Relaxed surfaces of ThBe13 (Fm-3c)

Miller indices refer to the conventional cell with roughly a = 10.4 Å. A slab's termination, or an adsorbate's site, needn't be the most stable one. Unless it was free, the lattice is the bulk crystal's, which may come from another functional.

A (311) slab (104 Be and 8 Th atoms), relaxed in r2SCAN with the first 41 atoms held:
112
Lattice="7.3201 0 0 -3.66 12.139 0 0 0 27.9876" pbc="T T F"
Be 3.66 3.311 11.712
Be 1.281 0.661 11.753
Be 5.766 3.723 11.906
Be -0.825 8.14 11.986
Be 2.835 12.113 12.141
Be 4.941 1.655 12.221
Be 0.456 4.716 12.374
Th 0 11.035 12.492
Be 4.116 5.215 12.61
Be 1.281 8.277 12.763
Be 2.835 9.958 12.843
Be 2.835 1.792 12.998
Be 2.106 6.209 13.078
Be -2.379 9.271 13.231
Be 2.379 3.972 13.313
Be 0 6.621 13.272
Be -2.106 7.033 13.467
Be -2.835 11.451 13.546
Be 4.485 3.285 13.702
Be -1.281 4.965 13.782
Be 3.204 8.027 13.935
Th 0 2.207 14.053
Be -0.456 8.526 14.17
Be 2.379 11.588 14.324
Be 4.485 1.13 14.403
Be 0.825 5.103 14.559
Be 1.554 9.52 14.639
Be 2.379 0.443 14.792
Be 3.66 9.932 14.833
Be 1.281 7.282 14.874
Be -1.554 10.344 15.027
Be 2.835 2.622 15.107
Be -0.825 6.595 15.262
Be -2.379 8.276 15.342
Be 0.456 11.338 15.496
Th 3.66 5.518 15.613
Be -3.204 11.837 15.731
Be 4.941 2.76 15.884
Be -0.825 4.44 15.964
Be 2.835 8.413 16.119
Be 5.766 0.691 16.199
Th 3.637 1.129 7.892
Be 0.805 0.027 8.232
Be 3.191 7.435 8.178
Be -1.376 10.515 8.175
Be -0.022 8.812 8.426
Be 4.429 4.061 8.453
Be -2.146 8.426 8.461
Be 4.885 6.192 8.685
Be 2.351 11.504 8.653
Be 6.471 1.462 8.883
Be 2.105 9.231 8.885
Be 2.841 5.503 9.07
Be 1.328 7.229 9.15
Th -0.001 4.433 9.268
Be 4.062 10.227 9.26
Be 0.473 10.739 9.433
Be 1.287 1.67 9.64
Be 2.822 3.333 9.721
Be -0.799 7.298 9.858
Be -1.554 11.748 9.954
Be 4.959 2.651 10.066
Be 0.003 0.01 10.17
Be -1.294 9.493 10.164
Be 5.181 0.426 10.355
Be 4.506 4.86 10.452
Be 0.788 8.791 10.57
Be 2.368 10.483 10.669
Be 3.199 1.423 10.805
Th 3.685 7.742 10.949
Be -0.455 1.929 11.034
Be 2.364 4.954 11.203
Be 0.832 6.637 11.245
Be 1.551 2.914 11.5
Be -2.843 10.632 11.467
Be -1.263 5.945 11.643
Be 3.667 1.109 16.412
Be 1.296 3.746 16.375
Be 2.393 10.615 16.462
Be 1.558 1.503 16.634
Be 0.814 5.924 16.647
Be -2.819 9.918 16.842
Be -1.298 11.582 16.881
Be -0.483 2.472 17.066
Th 0.041 8.808 17.162
Be 3.197 2.989 17.31
Be -1.31 6.063 17.439
Be 4.462 7.787 17.499
Be 0.83 11.704 17.646
Be 5.172 3.991 17.748
Be -0.021 4.393 17.92
Be 2.387 7.057 17.907
Be 4.965 1.753 18.058
Be 2.125 4.796 18.196
Be 2.88 9.26 18.23
Be 2.817 1.03 18.367
Be 1.255 2.722 18.459
Be 4.135 5.852 18.618
Be 0.407 6.339 18.909
Be -2.314 9.323 18.923
Th 3.665 12.114 18.852
Be -0.818 11.05 19.003
Be -0.817 2.924 19.19
Be -1.569 7.312 19.223
Be -1.306 5.107 19.442
Be 1.236 10.347 19.393
Be 4.407 0.282 19.644
Be 3.659 7.765 19.643
Be 1.537 8.164 19.628
Be 0.735 4.376 19.818
Be 2.302 6.143 19.865
Be -0.46 9.136 19.912

A (100) slab (52 Be and 4 Th atoms), relaxed in r2SCAN with the first 18 atoms held:
56
Lattice="7.3201 0 0 0 7.3201 0 0 0 25.1954" pbc="T T F"
Be 6.039 1.281 11.565
Be 2.379 2.379 11.565
Be 4.941 4.941 11.565
Be 1.281 6.039 11.565
Be 0.825 0.825 12.209
Be 4.485 2.835 12.209
Be 2.835 4.485 12.209
Be 6.495 6.495 12.209
Th 3.66 0 12.986
Th 0 3.66 12.986
Be 6.495 0.825 13.763
Be 2.835 2.835 13.763
Be 4.485 4.485 13.763
Be 0.825 6.495 13.763
Be 1.281 1.281 14.407
Be 4.941 2.379 14.407
Be 2.379 4.941 14.407
Be 6.039 6.039 14.407
Th 3.66 0 7.867
Th 0 3.66 7.867
Be 0.831 0.831 8.589
Be 4.491 2.829 8.589
Be 2.829 4.491 8.589
Be 6.489 6.489 8.589
Be 6.015 1.305 9.191
Be 2.355 2.355 9.191
Be 4.965 4.965 9.191
Be 1.305 6.015 9.191
Be 0 0 10.359
Be 2.11 0.437 10.378
Be 4.097 1.55 10.378
Be 0.437 2.11 10.378
Be 5.77 3.223 10.378
Be 3.66 3.66 10.359
Be 1.55 4.097 10.378
Be 6.883 5.21 10.378
Be 3.223 5.77 10.378
Be 5.21 6.883 10.378
Be 0 0 15.556
Be 5.198 0.47 15.604
Be 3.19 1.538 15.604
Be 6.85 2.122 15.604
Be 1.538 3.19 15.604
Be 3.66 3.66 15.556
Be 5.782 4.13 15.604
Be 0.47 5.198 15.604
Be 4.13 5.782 15.604
Be 2.122 6.85 15.604
Be 1.302 1.302 16.71
Be 4.962 2.358 16.71
Be 2.358 4.962 16.71
Be 6.018 6.018 16.71
Be 6.549 0.771 17.313
Be 2.889 2.889 17.313
Be 4.431 4.431 17.313
Be 0.771 6.549 17.313

A (211) slab (130 Be and 10 Th atoms), relaxed in r2SCAN:
140
Lattice="7.3201 0 0 0 17.9305 0 0 0 26.0776" pbc="T T F"
Be 2.861 7.778 8.013
Be 4.459 16.743 8.013
Be 0.46 4.73 8.209
Be 6.86 13.695 8.209
Be 5.78 5.581 8.631
Be 4.919 7.715 8.624
Be 1.54 14.546 8.631
Be 2.401 16.681 8.624
Th 3.654 1.547 8.721
Be 6.125 3.473 8.663
Be 3.658 5.961 8.694
Th 3.666 10.513 8.721
Be 1.195 12.439 8.663
Be 3.662 14.926 8.694
Be 0.853 2.665 8.756
Be 6.467 11.631 8.756
Be 0.889 0.427 8.97
Be 6.431 9.392 8.97
Be 2.314 4.295 9.119
Be 1.59 6.38 9.14
Be 5.006 13.26 9.119
Be 5.731 15.345 9.14
Be 1.329 8.607 9.236
Be 5.991 17.573 9.236
Be 6.87 7.257 9.637
Be 0.45 16.223 9.637
Be 4.432 4.296 9.828
Be 2.888 13.261 9.828
Be 6.537 1.721 9.876
Be 0.783 10.686 9.876
Be 3.193 7.718 10.091
Be 4.127 16.683 10.091
Be 4.934 6.376 10.49
Be 2.386 15.341 10.49
Be 5.191 8.599 10.639
Be 2.129 17.564 10.639
Be 1.31 1.729 10.712
Be 6.01 10.694 10.712
Be 2.856 5.604 10.787
Be 4.464 14.569 10.787
Be 7.313 0.009 10.866
Be 0.007 8.974 10.866
Th 7.317 4.512 10.991
Th 0.003 13.478 10.991
Be 2.826 3.358 11.069
Be 1.283 7.272 11.122
Be 4.494 12.323 11.069
Be 6.037 16.237 11.122
Be 5.208 0.406 11.163
Be 2.112 9.371 11.163
Be 4.945 2.632 11.298
Be 2.375 11.597 11.298
Be 3.225 1.271 11.776
Be 4.095 10.236 11.776
Be 6.491 7.251 11.934
Be 0.829 16.216 11.934
Be 4.47 4.729 12.046
Be 2.85 13.694 12.046
Be 6.864 1.725 12.134
Be 0.456 10.691 12.134
Be 1.287 0.367 12.58
Be 6.033 9.332 12.58
Be 1.576 2.606 12.778
Be 5.744 11.571 12.778
Be 2.385 4.703 12.862
Be 0.823 8.594 12.856
Be 4.935 13.668 12.862
Be 6.497 17.56 12.856
Be 3.66 2.988 13.039
Th 3.656 7.471 13.039
Be 3.66 11.954 13.039
Th 3.664 16.436 13.039
Be 4.935 1.274 13.215
Be 0.823 6.348 13.221
Be 2.385 10.239 13.215
Be 6.497 15.313 13.221
Be 5.744 3.371 13.299
Be 1.576 12.336 13.299
Be 6.033 5.61 13.498
Be 1.287 14.575 13.498
Be 0.456 4.251 13.943
Be 6.864 13.217 13.943
Be 2.85 1.248 14.031
Be 4.47 10.213 14.031
Be 6.491 7.691 14.144
Be 0.829 16.657 14.144
Be 4.095 4.706 14.301
Be 3.225 13.671 14.301
Be 2.375 3.345 14.779
Be 4.945 12.31 14.779
Be 2.112 5.571 14.915
Be 5.208 14.536 14.915
Be 4.494 2.619 15.009
Be 1.283 7.67 14.955
Be 2.826 11.584 15.009
Be 6.037 16.636 14.955
Th 0.003 1.465 15.087
Th 7.317 10.43 15.087
Be 0.007 5.968 15.211
Be 7.313 14.933 15.211
Be 4.464 0.373 15.291
Be 2.856 9.338 15.291
Be 6.01 4.248 15.365
Be 5.191 6.343 15.439
Be 1.31 13.214 15.365
Be 2.129 15.308 15.439
Be 4.934 8.566 15.588
Be 2.386 17.532 15.588
Be 3.193 7.224 15.987
Be 4.127 16.189 15.987
Be 0.783 4.256 16.201
Be 6.537 13.221 16.201
Be 2.888 1.681 16.25
Be 4.432 10.646 16.25
Be 6.87 7.685 16.441
Be 0.45 16.65 16.441
Be 1.329 6.335 16.841
Be 5.991 15.3 16.841
Be 1.59 8.562 16.938
Be 5.731 17.527 16.938
Be 5.006 1.682 16.959
Be 2.314 10.647 16.959
Be 6.431 5.55 17.108
Be 0.889 14.516 17.108
Be 6.467 3.311 17.321
Be 0.853 12.277 17.321
Be 3.662 0.016 17.384
Be 1.54 0.396 17.447
Be 1.195 2.503 17.414
Th 3.666 4.429 17.357
Be 3.658 8.981 17.384
Be 5.78 9.361 17.447
Be 6.125 11.469 17.414
Th 3.654 13.395 17.357
Be 4.919 7.227 17.454
Be 2.401 16.192 17.454
Be 6.86 1.247 17.869
Be 0.46 10.212 17.869
Be 2.861 7.164 18.064
Be 4.459 16.13 18.064

A (110) slab (78 Be and 6 Th atoms), relaxed in r2SCAN:
84
Lattice="7.3201 0 0 0 10.3522 0 0 0 26.0485" pbc="T T F"
Be 4.163 0 8.073
Be 3.157 5.176 8.073
Be 6.037 1.149 8.195
Be 1.283 4.027 8.195
Be 1.283 6.325 8.195
Be 6.037 9.203 8.195
Be 0.801 1.877 8.6
Be 6.519 3.299 8.6
Be 6.519 7.053 8.6
Be 0.801 8.475 8.6
Be 2.12 0 8.873
Be 5.2 5.176 8.873
Be 0.064 0 9.305
Th 3.66 2.588 9.299
Be 7.256 5.176 9.305
Th 3.66 7.764 9.299
Be 5.284 0 9.918
Be 2.036 5.176 9.918
Be 6.513 1.8 10.233
Be 0.807 3.376 10.233
Be 0.807 6.976 10.233
Be 6.513 8.552 10.233
Be 1.309 1.17 10.634
Be 6.011 4.006 10.634
Be 6.011 6.347 10.634
Be 1.309 9.182 10.634
Be 3.246 0 10.874
Be 4.074 5.176 10.874
Be 6.888 0 11.483
Be 0.433 5.176 11.483
Be 4.948 1.169 11.76
Be 2.372 4.007 11.76
Be 2.372 6.345 11.76
Be 4.948 9.183 11.76
Be 2.846 1.817 12.185
Be 4.474 3.359 12.185
Be 4.474 6.993 12.185
Be 2.846 8.535 12.185
Be 1.564 0 12.527
Be 5.756 5.176 12.527
Be 3.66 0 13.024
Th 0 2.588 13.024
Be 3.66 5.176 13.024
Th 0 7.764 13.024
Be 5.756 0 13.522
Be 1.564 5.176 13.522
Be 4.474 1.817 13.864
Be 2.846 3.359 13.864
Be 2.846 6.993 13.864
Be 4.474 8.535 13.864
Be 2.372 1.169 14.289
Be 4.948 4.007 14.289
Be 4.948 6.345 14.289
Be 2.372 9.183 14.289
Be 0.433 0 14.566
Be 6.888 5.176 14.566
Be 4.074 0 15.174
Be 3.246 5.176 15.174
Be 6.011 1.17 15.414
Be 1.309 4.006 15.414
Be 1.309 6.347 15.414
Be 6.011 9.182 15.414
Be 0.807 1.8 15.815
Be 6.513 3.376 15.815
Be 6.513 6.976 15.815
Be 0.807 8.552 15.815
Be 2.036 0 16.13
Be 5.284 5.176 16.13
Be 7.256 0 16.743
Th 3.66 2.588 16.749
Be 0.064 5.176 16.743
Th 3.66 7.764 16.749
Be 5.2 0 17.176
Be 2.12 5.176 17.176
Be 6.519 1.877 17.449
Be 0.801 3.299 17.449
Be 0.801 7.053 17.449
Be 6.519 8.475 17.449
Be 1.283 1.149 17.853
Be 6.037 4.027 17.853
Be 6.037 6.325 17.853
Be 1.283 9.203 17.853
Be 3.157 0 17.975
Be 4.163 5.176 17.975

A (331) slab (130 Be and 10 Th atoms), relaxed in r2SCAN with the first 53 atoms held:
140
Lattice="7.3201 0 0 3.66 15.9538 0 0 0 27.3446" pbc="T T F"
Be 1.554 0.735 11.523
Be 4.116 11.399 11.641
Be 6.039 12.597 11.639
Be 6.495 14.841 11.579
Be 4.941 7.307 11.758
Be 8.145 13.329 11.935
Be 3.66 0.84 11.966
Be 2.835 4.304 11.997
Be 6.039 10.326 12.175
Be 4.941 5.036 12.293
Be 6.864 6.234 12.291
Be 5.766 0.944 12.41
Be 4.485 2.792 12.354
Th 3.66 14.274 12.56
Be 9.426 11.651 12.71
Be 3.204 6.361 12.828
Be 8.601 7.559 12.827
Be 8.145 9.803 12.766
Be 2.379 2.269 12.945
Be 6.495 8.291 13.123
Be 7.32 11.755 13.154
Be 8.145 15.22 13.185
Be 1.281 5.288 13.362
Be 0.456 1.196 13.479
Be 6.495 13.708 13.541
Be 6.039 15.952 13.48
Be 5.214 11.86 13.597
Th 3.66 9.236 13.747
Be 5.214 6.613 13.898
Be 4.116 1.323 14.016
Be 6.039 2.521 14.014
Be 6.495 4.765 13.954
Be 8.601 13.185 14.133
Be 0.825 3.253 14.31
Be 7.32 6.717 14.341
Be 6.495 10.182 14.372
Be 6.039 0.25 14.55
Be 8.145 8.67 14.729
Be 8.601 10.914 14.668
Be 3.204 12.112 14.666
Be 2.106 6.822 14.785
Th 3.66 4.198 14.935
Be 2.106 1.575 15.085
Be 4.485 15.681 15.141
Be 6.864 12.239 15.203
Be 4.941 13.437 15.202
Be 6.039 8.147 15.32
Be 7.32 1.679 15.529
Be 10.155 14.169 15.497
Be 8.145 5.144 15.56
Be 4.941 11.166 15.737
Be 6.039 5.876 15.855
Be 4.116 7.074 15.854
Th 3.683 2.489 7.899
Be 4.586 13.978 8.114
Be 5.802 15.814 8.123
Be 5.049 11.792 8.186
Be 7.299 0.018 8.268
Be 6.002 6.363 8.333
Be 6.888 10.642 8.31
Be 3.002 12.53 8.493
Be 8.099 3.434 8.635
Be 6.051 4.23 8.73
Be 5.038 9.47 8.683
Be 6.433 1.984 8.842
Be 4.192 5.325 8.808
Be 5.221 0.222 8.925
Th 7.399 13.445 8.904
Be 8.903 10.82 9.12
Be 7.789 5.529 9.245
Be 2.398 6.708 9.292
Be 2.88 8.925 9.279
Be 1.288 1.428 9.368
Be 4.486 7.446 9.523
Be 3.668 10.859 9.524
Be 10.189 14.407 9.586
Be 2.388 4.488 9.757
Be 3.216 0.371 9.895
Be 4.951 15.123 9.942
Be 4.542 12.869 10.016
Th 7.371 8.375 10.139
Be 5.761 11.029 10.102
Be 6.88 0.49 10.429
Be 4.474 3.894 10.398
Be 5.782 5.769 10.382
Be 4.916 1.704 10.478
Be 9.696 12.353 10.553
Be 2.819 2.432 10.731
Be 3.675 5.878 10.771
Be 4.496 9.323 10.82
Be 8.61 15.355 10.97
Be 2.38 10.078 11.096
Be 7.766 11.279 11.06
Be 1.557 5.971 11.221
Be 2.861 7.818 11.184
Th 7.326 3.359 11.374
Be 6.49 3.662 15.93
Be 5.221 1.787 15.98
Th 7.334 15.109 16.134
Be 8.872 12.487 16.241
Be 2.856 10.661 16.314
Be 7.757 7.197 16.436
Be 2.374 8.397 16.396
Be 1.274 3.114 16.53
Be 4.491 9.158 16.674
Be 3.674 12.609 16.735
Be 6.461 0.069 16.794
Be 2.377 6.128 16.939
Be 1.277 0.809 17.033
Be 3.179 2.042 17.031
Be 5.807 12.714 17.106
Be 4.506 14.574 17.105
Th 7.367 10.11 17.348
Be 5.749 7.433 17.387
Be 4.932 3.332 17.548
Be 4.533 5.592 17.474
Be 6.874 2.178 17.605
Be 9.691 13.97 17.689
Be 2.857 4.087 17.891
Be 3.657 7.619 17.953
Be 4.49 11.018 17.975
Be 4.911 1.129 18.082
Be 2.879 9.557 18.21
Be 9.725 11.776 18.193
Be 7.828 12.948 18.251
Be 8.903 7.662 18.368
Be 2.85 0.558 18.614
Be 1.552 2.332 18.559
Th 7.395 5.037 18.592
Be 4.194 13.109 18.708
Be 6.069 14.229 18.713
Be 5.023 8.99 18.801
Be 8.089 15.052 18.814
Be 2.99 5.961 18.999
Be 3.618 2.503 19.196
Be 6.889 7.841 19.16
Be 6.01 12.153 19.16
Be 5.022 6.692 19.299
Be 5.755 2.693 19.363
Be 4.569 4.519 19.394
